Relaxed surfaces of TlGaF4 (I4/mcm)

Miller indices refer to the conventional cell with roughly a = 5.3 Å, c = 12.9 Å. A slab's termination, or an adsorbate's site, needn't be the most stable one. Unless it was free, the lattice is the bulk crystal's, which may come from another functional.

A (001) slab (16 F, 4 Ga and 4 Tl atoms), relaxed in r2SCAN with the first 6 atoms held:
24
Lattice="5.2612 0 0 0 5.2612 0 0 0 27.1461" pbc="T T F"
F 0 0 12.23
F 2.631 2.631 12.23
Tl 2.631 0 13.573
Tl 0 2.631 13.573
F 0 0 14.916
F 2.631 2.631 14.916
Tl 0 2.631 7.787
F 0 0 8.549
F 2.631 2.631 8.549
Ga 0 0 10.386
F 3.628 0.997 10.423
F 0.969 1.661 10.372
Ga 2.631 2.631 10.386
F 4.292 3.6 10.372
F 1.633 4.264 10.423
F 4.264 1.633 16.723
F 0.997 3.628 16.723
Ga 0 0 16.76
F 1.661 0.969 16.774
Ga 2.631 2.631 16.76
F 3.6 4.292 16.774
F 0 0 18.597
F 2.631 2.631 18.597
Tl 2.631 0 19.36

A (001) slab (16 F, 4 Ga and 4 Tl atoms), relaxed in r2SCAN with the first 12 atoms held:
24
Lattice="5.2612 0 0 0 5.2612 0 0 0 25.8031" pbc="T T F"
Ga 0 0 10.387
F 3.619 0.988 10.387
F 0.988 1.642 10.387
Ga 2.631 2.631 10.387
F 4.273 3.619 10.387
F 1.642 4.273 10.387
F 0 0 12.23
F 2.631 2.631 12.23
Tl 2.631 0 13.573
Tl 0 2.631 13.573
F 0 0 14.916
F 2.631 2.631 14.916
Tl 2.631 0 7.586
Tl 0 2.631 7.586
F 0 0 8.497
F 2.631 2.631 8.497
F 1.624 1.006 16.638
F 4.255 1.624 16.638
F 1.006 3.637 16.638
F 3.637 4.255 16.638
Ga 0 0 16.829
Ga 2.631 2.631 16.829
F 0 0 18.618
F 2.631 2.631 18.618
